Relaxed point defects in OsRuSi4 (Cmce)

Each is one defect in a periodic cell, named by the atoms that it adds and removes. Nearby atoms may have rearranged, and its site needn't be the most stable one. Unless it was free, the lattice is the bulk crystal's, which may come from another functional.

One interstitial Si atom (Os12Ru12Si49, charge +1, atomic moments summing to 0.9 μB), loosely relaxed in r2SCAN:
73
Lattice="10.1643 0 0 5.0821 -4.0447 -8.1998 0 8.0894 -8.1998" pbc="T T T"
Os 13.026 4.047 -16.356
Si 8.875 4.467 -14.514
Si 11.442 4.468 -14.51
Si 6.345 4.484 -14.134
Si 13.945 4.472 -14.11
Ru 10.148 2.539 -13.767
Si 6.335 2.27 -12.754
Si 13.938 2.255 -12.751
Os 13.029 0.022 -12.275
Os 7.266 0.077 -12.294
Os 12.341 4.039 -12.26
Os 7.942 4.059 -12.293
Si 8.866 1.822 -11.799
Si 11.435 1.802 -11.787
Si 3.772 5.819 -11.81
Si 6.362 5.847 -11.782
Ru 5.053 1.54 -10.777
Ru 10.115 5.536 -10.777
Si 8.826 -0.421 -10.396
Si 11.436 -0.397 -10.421
Si 3.779 3.612 -10.411
Si 6.352 3.614 -10.439
Si 6.381 -0.409 -10.019
Si 13.946 -0.405 -10.007
Si 8.848 3.61 -10.012
Si 11.427 3.619 -10.012
Ru 15.198 -2.513 -9.663
Ru 10.157 1.539 -9.662
Ru 5.089 5.538 -9.649
Si 8.838 5.844 -8.654
Si 11.485 -2.219 -8.628
Si 3.774 1.809 -8.64
Si 6.341 1.819 -8.634
Si 1.277 5.829 -8.622
Si 8.97 -2.141 -8.479
Os 2.872 4.059 -8.166
Os 7.248 4.052 -8.169
Os 12.349 0.021 -8.145
Os 7.94 0.068 -8.112
Si 13.93 -1.79 -7.685
Si 6.325 -1.75 -7.656
Si 8.852 2.27 -7.703
Si 11.43 2.272 -7.701
Si 3.788 6.277 -7.688
Si 6.369 6.289 -7.68
Ru 5.054 2.539 -6.668
Ru 10.147 6.591 -6.706
Ru 10.188 -1.49 -6.615
Si 3.778 0.442 -6.297
Si 6.338 0.455 -6.298
Si 1.256 4.504 -6.334
Si 8.849 4.497 -6.338
Si 8.858 0.454 -5.89
Si 11.432 0.463 -5.907
Si 3.779 4.486 -5.911
Si 6.347 4.479 -5.915
Ru 10.111 2.566 -5.598
Ru 5.047 -1.502 -5.542
Si 3.796 2.294 -4.558
Si 8.843 -1.789 -4.537
Si 11.439 -1.813 -4.519
Si 6.356 2.261 -4.529
Os 7.259 0.002 -4.051
Os 2.857 0.011 -3.997
Si 1.17 1.91 -3.739
Si 8.814 1.824 -3.599
Ru 5.109 1.541 -2.553
Si 11.312 -0.578 -2.239
Si 8.832 -0.414 -2.215
Si 2.521 1.394 -2.008
Si 3.902 -0.576 -1.793
Si 6.373 -0.412 -1.797
Os 2.202 0.009 -0.022

One interstitial Si atom (Os12Ru12Si49, charge -1, atomic moments summing to 0.6 μB), loosely relaxed in r2SCAN:
73
Lattice="10.1643 0 0 5.0821 -4.0447 -8.1998 0 8.0894 -8.1998" pbc="T T T"
Si 5.09 4.052 -16.381
Os 12.887 3.937 -16.255
Si 8.874 4.494 -14.564
Si 11.37 4.475 -14.467
Si 6.354 4.423 -14.203
Si 13.888 4.463 -14.032
Ru 10.121 2.511 -13.767
Si 6.311 2.265 -12.762
Si 13.852 2.225 -12.685
Os 7.3 0.045 -12.316
Os 7.957 4.053 -12.318
Os 12.299 4.063 -12.219
Si 8.868 1.82 -11.82
Si 11.429 1.8 -11.792
Si 3.794 5.843 -11.826
Si 6.378 5.844 -11.828
Ru 5.067 1.541 -10.796
Ru 10.158 5.611 -10.772
Si 8.914 -0.394 -10.46
Si 6.344 3.625 -10.477
Si 11.469 -0.417 -10.44
Si 3.769 3.629 -10.422
Si 6.449 -0.32 -10.06
Si 8.859 3.624 -10.053
Si 14.018 -0.424 -10.033
Si 11.413 3.656 -9.997
Ru 5.324 -2.416 -9.799
Ru 10.173 1.54 -9.677
Ru 5.076 5.547 -9.717
Si 8.978 -2.151 -8.695
Si 3.782 1.817 -8.671
Si 6.365 1.798 -8.665
Si 8.775 5.79 -8.677
Si 11.474 -2.25 -8.627
Si 1.254 5.906 -8.593
Os 12.388 0 -8.212
Os 8.02 0.053 -8.169
Os 7.228 4.005 -8.219
Os 2.858 4.06 -8.174
Si 13.992 -1.846 -7.795
Si 3.776 6.307 -7.758
Si 6.476 -1.733 -7.711
Si 11.465 2.242 -7.715
Si 8.882 2.26 -7.721
Si 6.273 6.209 -7.693
Ru 10.172 -1.491 -6.67
Ru 5.075 2.517 -6.709
Ru 9.923 6.466 -6.584
Si 3.834 0.402 -6.39
Si 1.229 4.479 -6.352
Si 6.387 0.433 -6.335
Si 8.797 4.374 -6.325
Si 11.477 0.428 -5.964
Si 8.903 0.431 -5.91
Si 3.779 4.474 -5.946
Si 6.334 4.451 -5.927
Ru 5.089 -1.553 -5.616
Ru 10.18 2.514 -5.589
Si 8.869 -1.788 -4.559
Si 11.453 -1.785 -4.561
Si 6.38 2.235 -4.567
Si 3.819 2.256 -4.594
Os 2.948 -0.006 -4.168
Os 7.288 0.003 -4.071
Os 7.948 4.009 -4.069
Si 1.395 1.83 -3.699
Si 8.935 1.789 -3.623
Ru 5.128 1.546 -2.62
Si 1.36 -0.408 -2.353
Si 8.891 -0.362 -2.183
Si 3.879 -0.419 -1.921
Si 6.375 -0.437 -1.823
Os 2.366 0.119 -0.132

Ru in place of one Si atom (Os12Ru13Si47, charge +2, atomic moments summing to 1.8 μB), relaxed in r2SCAN:
72
Lattice="10.1643 0 0 5.0821 -4.0447 -8.1998 0 8.0894 -8.1998" pbc="T T T"
Os 7.281 4.035 -16.382
Ru 8.852 4.471 -14.596
Si 11.456 4.464 -14.566
Si 6.316 4.484 -14.119
Si 13.947 4.459 -14.141
Ru 10.165 2.491 -13.774
Si 6.347 2.232 -12.759
Si 13.945 2.237 -12.782
Os 7.276 0.002 -12.293
Os 7.955 4.038 -12.289
Os 12.357 4.036 -12.296
Si 8.876 1.785 -11.817
Si 11.469 1.783 -11.826
Si 3.786 5.839 -11.836
Si 6.371 5.844 -11.814
Ru 5.073 1.52 -10.808
Ru 10.164 5.566 -10.803
Si 8.881 -0.411 -10.459
Si 11.453 -0.415 -10.469
Si 3.792 3.618 -10.451
Si 6.355 3.606 -10.449
Si 13.966 -0.427 -10.052
Si 6.362 -0.416 -10.047
Si 8.873 3.621 -10.039
Si 11.446 3.629 -10.046
Ru 5.09 -2.525 -9.687
Ru 10.166 1.529 -9.702
Ru 5.085 5.566 -9.698
Si 8.894 -2.219 -8.714
Si 11.479 -2.23 -8.684
Si 3.791 1.799 -8.677
Si 6.367 1.792 -8.67
Si 1.282 5.838 -8.68
Si 8.872 5.838 -8.68
Os 7.974 0.004 -8.205
Os 12.363 0.002 -8.207
Os 7.276 4.032 -8.204
Os 2.891 4.053 -8.198
Si 6.372 -1.785 -7.729
Si 13.951 -1.801 -7.729
Si 8.875 2.244 -7.731
Si 11.455 2.245 -7.725
Si 3.844 6.241 -7.733
Si 6.406 6.271 -7.738
Ru 10.188 -1.502 -6.709
Ru 5.083 2.51 -6.709
Ru 10.158 6.573 -6.717
Si 3.799 0.413 -6.359
Si 6.368 0.419 -6.357
Si 1.281 4.47 -6.359
Si 8.887 4.453 -6.362
Si 11.457 0.436 -5.95
Si 6.373 4.449 -5.95
Si 8.887 0.433 -5.943
Si 3.802 4.426 -5.929
Ru 5.071 -1.529 -5.593
Ru 10.168 2.521 -5.595
Si 8.883 -1.784 -4.58
Si 11.465 -1.796 -4.569
Si 3.791 2.241 -4.58
Si 6.38 2.236 -4.573
Os 2.887 0.005 -4.099
Os 7.283 -0.014 -4.105
Os 7.975 4.04 -4.112
Si 1.297 1.802 -3.624
Si 8.882 1.798 -3.632
Ru 5.086 1.525 -2.612
Si 1.286 -0.418 -2.259
Si 8.882 -0.417 -2.25
Si 3.813 -0.428 -1.873
Si 6.374 -0.412 -1.85
Os 7.967 0.003 -0.004

Ru in place of one Si atom (Os12Ru13Si47, charge +4), relaxed in r2SCAN:
72
Lattice="10.1643 0 0 5.0821 -4.0447 -8.1998 0 8.0894 -8.1998" pbc="T T T"
Ru 8.875 4.451 -14.594
Si 11.489 4.455 -14.559
Si 6.304 4.484 -14.158
Si 13.957 4.457 -14.138
Ru 10.171 2.511 -13.786
Si 6.356 2.239 -12.759
Si 13.952 2.235 -12.791
Os 7.284 0.01 -12.307
Os 12.357 4.038 -12.303
Os 7.987 4.071 -12.34
Si 8.878 1.773 -11.83
Si 11.485 1.782 -11.839
Si 3.792 5.84 -11.838
Si 6.377 5.846 -11.81
Ru 5.08 1.523 -10.82
Ru 10.161 5.566 -10.805
Si 8.889 -0.417 -10.473
Si 11.456 -0.413 -10.482
Si 3.796 3.614 -10.458
Si 6.356 3.597 -10.459
Si 6.367 -0.417 -10.061
Si 13.97 -0.425 -10.061
Si 8.874 3.622 -10.054
Si 11.456 3.634 -10.052
Ru 5.094 -2.522 -9.688
Ru 10.167 1.539 -9.729
Ru 5.098 5.566 -9.699
Si 8.88 -2.231 -8.741
Si 11.485 -2.223 -8.707
Si 3.797 1.795 -8.685
Si 6.372 1.78 -8.677
Si 1.285 5.835 -8.686
Si 8.879 5.837 -8.681
Os 13.049 -4.033 -8.198
Os 7.989 -0.002 -8.216
Os 12.361 0.001 -8.21
Os 7.286 4.023 -8.221
Os 2.899 4.055 -8.21
Os 2.201 8.076 -8.186
Si 6.432 6.254 -7.765
Si 6.376 -1.779 -7.744
Si 13.958 -1.791 -7.731
Si 8.887 2.244 -7.741
Si 11.457 2.243 -7.734
Si 3.836 6.241 -7.746
Ru 10.153 -1.548 -6.721
Ru 5.096 2.505 -6.719
Ru 10.17 6.578 -6.727
Si 3.807 0.409 -6.365
Si 6.382 0.418 -6.363
Si 8.898 4.449 -6.369
Si 1.286 4.462 -6.37
Si 8.897 0.445 -5.958
Si 11.458 0.418 -5.96
Si 6.382 4.444 -5.96
Si 3.814 4.42 -5.943
Ru 5.09 -1.535 -5.592
Ru 10.175 2.511 -5.606
Si 8.909 -1.758 -4.552
Si 11.476 -1.791 -4.565
Si 3.798 2.242 -4.592
Si 6.388 2.235 -4.584
Os 2.893 0.003 -4.106
Os 7.3 -0.013 -4.111
Os 7.981 4.041 -4.12
Si 1.306 1.804 -3.635
Si 8.891 1.804 -3.636
Ru 5.093 1.521 -2.622
Si 1.293 -0.41 -2.26
Si 8.888 -0.406 -2.249
Si 3.822 -0.428 -1.882
Si 6.383 -0.408 -1.856

Ru in place of one Si atom (Os12Ru13Si47, charge -4, atomic moments summing to 1.8 μB), loosely relaxed in r2SCAN:
72
Lattice="10.1643 0 0 5.0821 -4.0447 -8.1998 0 8.0894 -8.1998" pbc="T T T"
Ru 8.936 4.464 -14.741
Si 11.344 4.458 -14.579
Si 6.498 4.464 -14.207
Si 13.972 4.469 -14.156
Ru 10.225 2.364 -13.713
Si 6.357 2.244 -12.765
Si 13.961 2.246 -12.782
Os 12.395 4.049 -12.289
Os 7.903 3.98 -12.206
Si 8.887 1.783 -11.81
Si 11.49 1.78 -11.813
Si 6.375 5.826 -11.841
Si 3.807 5.863 -11.844
Ru 5.081 1.518 -10.8
Ru 10.156 5.552 -10.844
Si 11.474 -0.42 -10.456
Si 8.898 -0.442 -10.431
Si 3.805 3.643 -10.449
Si 6.358 3.628 -10.434
Si 13.979 -0.429 -10.052
Si 11.446 3.637 -10.064
Si 6.37 -0.422 -10.045
Si 8.881 3.606 -10.042
Ru 15.211 -2.52 -9.738
Ru 10.198 1.517 -9.671
Ru 5.077 5.584 -9.687
Si 3.806 1.826 -8.681
Si 6.384 1.794 -8.676
Si 1.258 5.829 -8.719
Si 8.866 5.834 -8.693
Si 8.927 -2.32 -8.565
Si 11.472 -2.225 -8.646
Os 7.984 0.004 -8.218
Os 12.409 0.03 -8.219
Os 7.284 4.026 -8.189
Os 2.894 4.073 -8.198
Si 6.396 -1.841 -7.754
Si 13.965 -1.809 -7.747
Si 8.887 2.236 -7.723
Si 11.484 2.269 -7.733
Si 6.358 6.285 -7.702
Si 3.797 6.38 -7.72
Ru 10.312 -1.329 -6.706
Ru 5.104 2.507 -6.714
Ru 10.135 6.555 -6.714
Si 3.831 0.421 -6.371
Si 6.389 0.403 -6.38
Si 1.294 4.496 -6.356
Si 8.887 4.467 -6.358
Si 8.909 0.413 -5.926
Si 11.502 0.503 -5.949
Si 6.389 4.439 -5.933
Si 3.815 4.465 -5.945
Ru 5.085 -1.517 -5.621
Ru 10.182 2.55 -5.595
Si 8.861 -1.904 -4.749
Si 11.474 -1.792 -4.606
Si 6.391 2.227 -4.568
Si 3.814 2.256 -4.58
Os 2.917 0.026 -4.126
Os 7.271 -0.026 -4.122
Os 2.198 4.029 -4.091
Os 8.003 4.028 -4.104
Si 8.875 1.782 -3.651
Si 1.297 1.803 -3.63
Ru 5.102 1.535 -2.606
Si 1.236 -0.443 -2.356
Si 8.864 -0.452 -2.288
Si 6.356 -0.427 -1.855
Si 3.756 -0.399 -1.849
Os 2.025 -0.046 -0.179
Os 7.96 -0.008 -0.018

Ru in place of one Si atom (Os12Ru13Si47, charge +1, atomic moments summing to 0.9 μB), relaxed in r2SCAN:
72
Lattice="10.1643 0 0 5.0821 -4.0447 -8.1998 0 8.0894 -8.1998" pbc="T T T"
Si 11.437 4.446 -14.567
Ru 8.815 4.552 -14.632
Si 6.367 4.487 -14.106
Si 13.954 4.46 -14.143
Ru 10.14 2.497 -13.755
Si 6.352 2.225 -12.756
Si 13.951 2.241 -12.777
Os 7.971 3.983 -12.258
Os 12.357 4.037 -12.294
Si 8.876 1.773 -11.801
Si 11.465 1.79 -11.821
Si 3.793 5.835 -11.841
Si 6.38 5.827 -11.823
Ru 5.073 1.519 -10.803
Ru 10.167 5.565 -10.805
Si 8.883 -0.409 -10.46
Si 11.456 -0.416 -10.468
Si 3.797 3.62 -10.449
Si 6.368 3.614 -10.446
Si 13.967 -0.428 -10.052
Si 6.361 -0.418 -10.045
Si 8.88 3.618 -10.023
Si 11.448 3.629 -10.042
Ru 5.086 -2.526 -9.695
Ru 10.174 1.522 -9.687
Ru 5.085 5.567 -9.699
Si 8.894 -2.215 -8.734
Si 11.479 -2.234 -8.685
Si 3.791 1.803 -8.675
Si 6.369 1.801 -8.669
Si 1.286 5.841 -8.683
Si 8.87 5.843 -8.674
Os 7.971 0.009 -8.21
Os 12.369 0.001 -8.208
Os 7.273 4.042 -8.191
Os 2.893 4.057 -8.195
Si 6.377 -1.794 -7.728
Si 13.956 -1.806 -7.731
Si 8.874 2.246 -7.726
Si 11.462 2.248 -7.724
Si 3.841 6.264 -7.722
Si 6.382 6.284 -7.719
Ru 10.189 -1.49 -6.717
Ru 5.082 2.515 -6.706
Ru 10.161 6.575 -6.712
Si 3.804 0.411 -6.363
Si 6.368 0.419 -6.362
Si 1.282 4.473 -6.357
Si 8.886 4.459 -6.359
Si 11.459 0.438 -5.954
Si 8.89 0.43 -5.943
Si 3.797 4.435 -5.927
Si 6.365 4.462 -5.94
Ru 5.077 -1.529 -5.596
Ru 10.168 2.524 -5.596
Si 8.857 -1.819 -4.586
Si 11.456 -1.801 -4.577
Si 3.79 2.236 -4.584
Si 6.381 2.237 -4.576
Os 2.887 -0.001 -4.109
Os 7.282 -0.02 -4.11
Os 2.192 4.034 -4.091
Os 7.974 4.043 -4.11
Si 1.293 1.796 -3.626
Si 8.879 1.795 -3.635
Ru 5.089 1.524 -2.619
Si 1.282 -0.425 -2.273
Si 8.881 -0.425 -2.255
Si 3.81 -0.434 -1.88
Si 6.372 -0.419 -1.856
Os 2.198 -0.008 -0.019
Os 7.966 0.003 -0.005

Ru in place of one Si atom (Os12Ru13Si47, charge +3, atomic moments summing to 0.9 μB), relaxed in r2SCAN:
72
Lattice="10.1643 0 0 5.0821 -4.0447 -8.1998 0 8.0894 -8.1998" pbc="T T T"
Si 11.479 4.437 -14.563
Ru 8.869 4.485 -14.618
Si 6.329 4.487 -14.138
Si 13.961 4.459 -14.142
Ru 10.164 2.504 -13.772
Si 6.359 2.229 -12.759
Si 13.955 2.237 -12.788
Os 7.989 4.037 -12.318
Os 12.36 4.037 -12.303
Si 8.884 1.774 -11.823
Si 11.48 1.785 -11.831
Si 3.796 5.836 -11.843
Si 6.383 5.84 -11.827
Ru 5.081 1.523 -10.815
Ru 10.164 5.562 -10.808
Si 8.89 -0.413 -10.471
Si 11.459 -0.414 -10.48
Si 3.8 3.618 -10.457
Si 6.366 3.606 -10.463
Si 6.365 -0.419 -10.058
Si 13.971 -0.426 -10.06
Si 8.881 3.617 -10.044
Si 11.456 3.63 -10.05
Ru 5.093 -2.526 -9.693
Ru 10.174 1.531 -9.712
Ru 5.098 5.567 -9.707
Si 8.883 -2.225 -8.749
Si 11.486 -2.225 -8.707
Si 3.796 1.799 -8.684
Si 6.373 1.79 -8.677
Si 1.288 5.837 -8.686
Si 8.877 5.843 -8.68
Os 13.049 -4.031 -8.205
Os 7.981 0.002 -8.218
Os 12.365 0.002 -8.212
Os 7.285 4.032 -8.215
Os 2.9 4.057 -8.205
Os 2.203 8.078 -8.199
Si 6.377 -1.784 -7.742
Si 13.961 -1.795 -7.735
Si 8.883 2.244 -7.739
Si 11.46 2.246 -7.731
Si 3.848 6.247 -7.738
Si 6.412 6.267 -7.748
Ru 10.157 -1.536 -6.721
Ru 5.092 2.511 -6.717
Ru 10.171 6.578 -6.724
Si 3.806 0.411 -6.368
Si 6.377 0.421 -6.368
Si 1.288 4.466 -6.366
Si 8.896 4.454 -6.369
Si 8.898 0.446 -5.959
Si 11.459 0.422 -5.962
Si 6.379 4.451 -5.956
Si 3.81 4.426 -5.936
Ru 5.086 -1.53 -5.598
Ru 10.175 2.516 -5.606
Si 8.89 -1.785 -4.554
Si 11.471 -1.797 -4.574
Si 3.795 2.238 -4.592
Si 6.387 2.237 -4.586
Os 2.891 -0.002 -4.111
Os 7.298 -0.014 -4.118
Os 2.2 4.045 -4.1
Os 7.981 4.042 -4.12
Si 1.303 1.8 -3.635
Si 8.891 1.802 -3.638
Ru 5.094 1.522 -2.625
Si 1.291 -0.417 -2.268
Si 8.888 -0.414 -2.254
Si 3.819 -0.43 -1.888
Si 6.381 -0.412 -1.863

Ru in place of one Si atom (Os12Ru13Si47, charge -1, atomic moments summing to 0.7 μB), relaxed in r2SCAN:
72
Lattice="10.1643 0 0 5.0821 -4.0447 -8.1998 0 8.0894 -8.1998" pbc="T T T"
Si 8.961 4.357 -14.601
Si 11.447 4.48 -14.565
Si 6.208 4.408 -14.193
Si 13.916 4.479 -14.142
Ru 10.18 2.496 -13.794
Si 6.353 2.249 -12.777
Si 13.934 2.238 -12.777
Os 7.278 0.018 -12.286
Os 12.342 4.037 -12.29
Os 7.933 4.084 -12.325
Si 8.865 1.82 -11.839
Si 11.451 1.79 -11.822
Si 3.758 5.846 -11.79
Si 6.327 5.84 -11.808
Ru 5.084 1.533 -10.813
Ru 10.173 5.561 -10.79
Si 11.451 -0.418 -10.47
Si 3.792 3.617 -10.452
Si 6.351 3.624 -10.47
Si 8.878 -0.412 -10.447
Si 8.873 3.631 -10.069
Si 6.362 -0.442 -9.981
Si 13.972 -0.416 -10.038
Si 11.446 3.624 -10.039
Ru 10.168 1.539 -9.708
Ru 5.075 5.566 -9.684
Si 8.82 -2.22 -8.656
Si 11.47 -2.229 -8.678
Si 3.79 1.8 -8.685
Si 6.38 1.788 -8.674
Si 8.865 5.84 -8.689
Si 1.289 5.862 -8.67
Os 12.361 0.018 -8.212
Os 8.03 0.053 -8.194
Os 7.27 4.04 -8.222
Os 2.884 4.051 -8.2
Os 2.25 8.059 -8.2
Os 7.953 8.085 -8.206
Si 3.789 6.27 -7.754
Si 14.061 -1.779 -7.741
Si 8.881 2.262 -7.742
Si 11.458 2.251 -7.73
Si 6.381 6.281 -7.733
Ru 10.228 -1.472 -6.724
Ru 5.067 2.517 -6.721
Ru 10.116 6.537 -6.717
Si 6.317 0.339 -6.437
Si 3.796 0.396 -6.361
Si 1.279 4.475 -6.356
Si 8.867 4.451 -6.365
Ru 7.562 -1.902 -6.254
Si 6.364 4.446 -5.96
Si 8.912 0.48 -5.94
Si 11.468 0.453 -5.948
Si 3.795 4.448 -5.936
Ru 10.178 2.545 -5.596
Ru 4.971 -1.527 -5.511
Si 11.48 -1.79 -4.567
Si 3.783 2.249 -4.58
Si 6.371 2.218 -4.61
Si 8.985 -1.763 -4.478
Os 2.871 0.016 -4.086
Os 7.263 -0.009 -4.14
Os 7.964 4.041 -4.116
Si 1.288 1.82 -3.609
Si 8.875 1.809 -3.639
Ru 5.097 1.536 -2.625
Si 8.878 -0.414 -2.253
Si 1.285 -0.383 -2.233
Si 6.359 -0.405 -1.857
Si 3.809 -0.4 -1.84
Ru 10.108 1.52 -1.56

Ru in place of one Si atom (Os12Ru13Si47, charge -3, atomic moments summing to 2.7 μB), relaxed in r2SCAN:
72
Lattice="10.1643 0 0 5.0821 -4.0447 -8.1998 0 8.0894 -8.1998" pbc="T T T"
Ru 8.913 4.503 -14.714
Si 11.37 4.461 -14.565
Si 6.48 4.461 -14.191
Si 13.975 4.465 -14.155
Ru 10.207 2.38 -13.713
Si 6.359 2.238 -12.77
Si 13.961 2.246 -12.783
Os 12.394 4.049 -12.289
Os 7.924 3.969 -12.219
Si 8.887 1.773 -11.804
Si 11.486 1.785 -11.811
Si 6.382 5.82 -11.837
Si 3.809 5.857 -11.845
Ru 5.079 1.52 -10.804
Ru 10.166 5.559 -10.838
Si 11.47 -0.419 -10.462
Si 8.895 -0.43 -10.443
Si 3.807 3.639 -10.448
Si 6.364 3.626 -10.439
Si 13.977 -0.43 -10.056
Si 11.449 3.637 -10.06
Si 6.366 -0.417 -10.047
Si 8.885 3.614 -10.041
Ru 15.221 -2.52 -9.732
Ru 10.194 1.517 -9.673
Ru 5.08 5.582 -9.684
Si 11.47 -2.231 -8.66
Si 3.804 1.818 -8.682
Si 6.38 1.8 -8.679
Si 1.269 5.835 -8.714
Si 8.87 5.836 -8.694
Si 8.892 -2.263 -8.622
Os 7.981 0.014 -8.217
Os 12.401 0.02 -8.221
Os 7.284 4.031 -8.192
Os 2.896 4.067 -8.196
Si 6.392 -1.831 -7.751
Si 13.962 -1.812 -7.746
Si 8.885 2.242 -7.725
Si 11.482 2.263 -7.732
Si 6.363 6.279 -7.699
Si 3.789 6.351 -7.71
Ru 10.285 -1.358 -6.714
Ru 5.1 2.507 -6.715
Ru 10.144 6.557 -6.721
Si 3.827 0.415 -6.372
Si 6.385 0.405 -6.377
Si 1.292 4.489 -6.358
Si 8.888 4.466 -6.361
Si 11.495 0.489 -5.954
Si 8.906 0.415 -5.93
Si 6.385 4.443 -5.939
Si 3.812 4.453 -5.94
Ru 5.089 -1.524 -5.617
Ru 10.178 2.544 -5.597
Si 8.867 -1.892 -4.718
Si 11.473 -1.791 -4.603
Si 6.39 2.227 -4.572
Si 3.81 2.251 -4.584
Os 2.913 0.021 -4.125
Os 7.276 -0.03 -4.121
Os 2.196 4.026 -4.092
Os 7.995 4.032 -4.109
Si 1.296 1.8 -3.633
Si 8.876 1.783 -3.65
Ru 5.099 1.534 -2.613
Si 1.25 -0.438 -2.341
Si 8.871 -0.448 -2.282
Si 3.776 -0.412 -1.861
Si 6.361 -0.427 -1.857
Os 2.072 -0.033 -0.159
Os 7.959 -0.008 -0.015

Ru in place of one Si atom (Os12Ru13Si47, charge -5, atomic moments summing to 0.9 μB), loosely relaxed in r2SCAN:
72
Lattice="10.1643 0 0 5.0821 -4.0447 -8.1998 0 8.0894 -8.1998" pbc="T T T"
Ru 8.911 4.463 -14.755
Si 11.311 4.471 -14.561
Si 6.527 4.468 -14.209
Si 13.97 4.472 -14.157
Ru 10.228 2.355 -13.694
Si 6.361 2.25 -12.767
Si 13.963 2.25 -12.781
Os 12.4 4.051 -12.282
Os 7.902 3.97 -12.181
Si 8.888 1.777 -11.802
Si 11.492 1.782 -11.81
Si 6.38 5.823 -11.843
Si 3.81 5.869 -11.844
Ru 5.08 1.519 -10.798
Ru 10.153 5.546 -10.845
Si 11.476 -0.42 -10.455
Si 8.898 -0.449 -10.426
Si 3.806 3.647 -10.448
Si 6.354 3.628 -10.425
Si 13.98 -0.427 -10.054
Si 11.443 3.637 -10.065
Si 6.367 -0.424 -10.044
Si 8.883 3.606 -10.035
Ru 10.2 1.514 -9.666
Ru 5.075 5.586 -9.69
Si 3.808 1.831 -8.681
Si 6.384 1.795 -8.675
Si 1.25 5.825 -8.728
Si 8.861 5.835 -8.693
Si 11.472 -2.223 -8.644
Si 8.928 -2.32 -8.529
Os 7.984 0.006 -8.22
Os 12.416 0.037 -8.224
Os 7.284 4.026 -8.182
Os 2.892 4.076 -8.197
Si 6.412 -1.86 -7.755
Si 13.968 -1.809 -7.751
Si 8.886 2.234 -7.718
Si 11.487 2.273 -7.732
Si 6.344 6.293 -7.695
Si 3.788 6.391 -7.718
Ru 10.335 -1.301 -6.713
Ru 5.108 2.507 -6.712
Ru 10.132 6.559 -6.714
Si 3.836 0.422 -6.373
Si 6.393 0.398 -6.383
Si 1.293 4.503 -6.356
Si 8.886 4.472 -6.357
Si 11.509 0.511 -5.951
Si 8.915 0.403 -5.923
Si 6.39 4.442 -5.928
Si 3.817 4.472 -5.946
Ru 5.085 -1.516 -5.625
Ru 10.183 2.556 -5.596
Si 8.877 -1.966 -4.792
Si 11.474 -1.786 -4.609
Si 6.394 2.223 -4.567
Si 3.817 2.258 -4.58
Os 2.919 0.03 -4.13
Os 7.274 -0.031 -4.129
Os 2.199 4.027 -4.091
Os 8.005 4.027 -4.104
Si 8.874 1.778 -3.656
Si 1.295 1.804 -3.633
Ru 5.103 1.538 -2.607
Si 1.227 -0.446 -2.369
Si 8.861 -0.458 -2.294
Si 6.353 -0.426 -1.857
Si 3.746 -0.391 -1.844
Ru 10.119 1.529 -1.549
Os 2.006 -0.061 -0.208
Os 7.955 -0.009 -0.018

Os in place of one Si atom (Os13Ru12Si47, charge -2), loosely relaxed in r2SCAN:
72
Lattice="10.1643 0 0 5.0821 -4.0447 -8.1998 0 8.0894 -8.1998" pbc="T T T"
Si 8.954 4.326 -14.619
Si 11.443 4.478 -14.561
Si 6.2 4.397 -14.202
Si 13.913 4.487 -14.146
Ru 10.187 2.487 -13.784
Si 6.352 2.246 -12.773
Si 13.933 2.239 -12.773
Os 7.28 0.018 -12.279
Os 12.344 4.04 -12.285
Os 7.927 4.076 -12.322
Si 8.868 1.818 -11.834
Si 11.454 1.793 -11.817
Si 3.754 5.847 -11.787
Si 6.323 5.839 -11.811
Ru 5.088 1.524 -10.807
Ru 10.17 5.56 -10.791
Si 11.452 -0.417 -10.469
Si 6.352 3.622 -10.466
Si 8.878 -0.409 -10.436
Si 3.794 3.615 -10.448
Si 8.873 3.633 -10.07
Si 6.371 -0.467 -9.954
Si 13.97 -0.437 -10.046
Si 11.448 3.63 -10.035
Ru 10.175 1.545 -9.705
Ru 5.076 5.563 -9.683
Si 11.466 -2.226 -8.682
Si 3.794 1.793 -8.686
Si 6.389 1.787 -8.671
Si 8.863 5.845 -8.692
Si 1.295 5.86 -8.672
Si 8.795 -2.206 -8.646
Os 12.368 0.017 -8.211
Os 8.051 0.08 -8.187
Os 2.887 4.045 -8.195
Os 7.268 4.046 -8.223
Os 2.253 8.057 -8.227
Os 7.943 8.083 -8.209
Si 14.095 -1.788 -7.75
Si 11.465 2.25 -7.728
Si 8.89 2.279 -7.74
Si 3.786 6.273 -7.749
Si 6.376 6.282 -7.73
Ru 10.237 -1.469 -6.727
Ru 5.066 2.516 -6.723
Ru 10.112 6.534 -6.719
Si 6.322 0.337 -6.444
Si 3.798 0.391 -6.362
Si 1.282 4.477 -6.354
Si 8.866 4.453 -6.365
Os 7.561 -1.903 -6.265
Si 6.364 4.443 -5.962
Si 8.918 0.495 -5.935
Si 11.469 0.454 -5.948
Si 3.797 4.452 -5.935
Ru 10.181 2.554 -5.595
Ru 4.967 -1.523 -5.501
Si 11.479 -1.784 -4.565
Si 3.779 2.248 -4.581
Si 6.366 2.218 -4.616
Si 8.989 -1.764 -4.484
Os 2.867 0.018 -4.086
Os 7.258 -0.008 -4.147
Os 7.959 4.047 -4.122
Si 1.281 1.82 -3.603
Si 8.866 1.812 -3.638
Ru 5.094 1.541 -2.627
Si 8.867 -0.414 -2.262
Si 1.279 -0.373 -2.223
Si 6.354 -0.402 -1.861
Si 3.809 -0.401 -1.845
Ru 10.094 1.509 -1.578
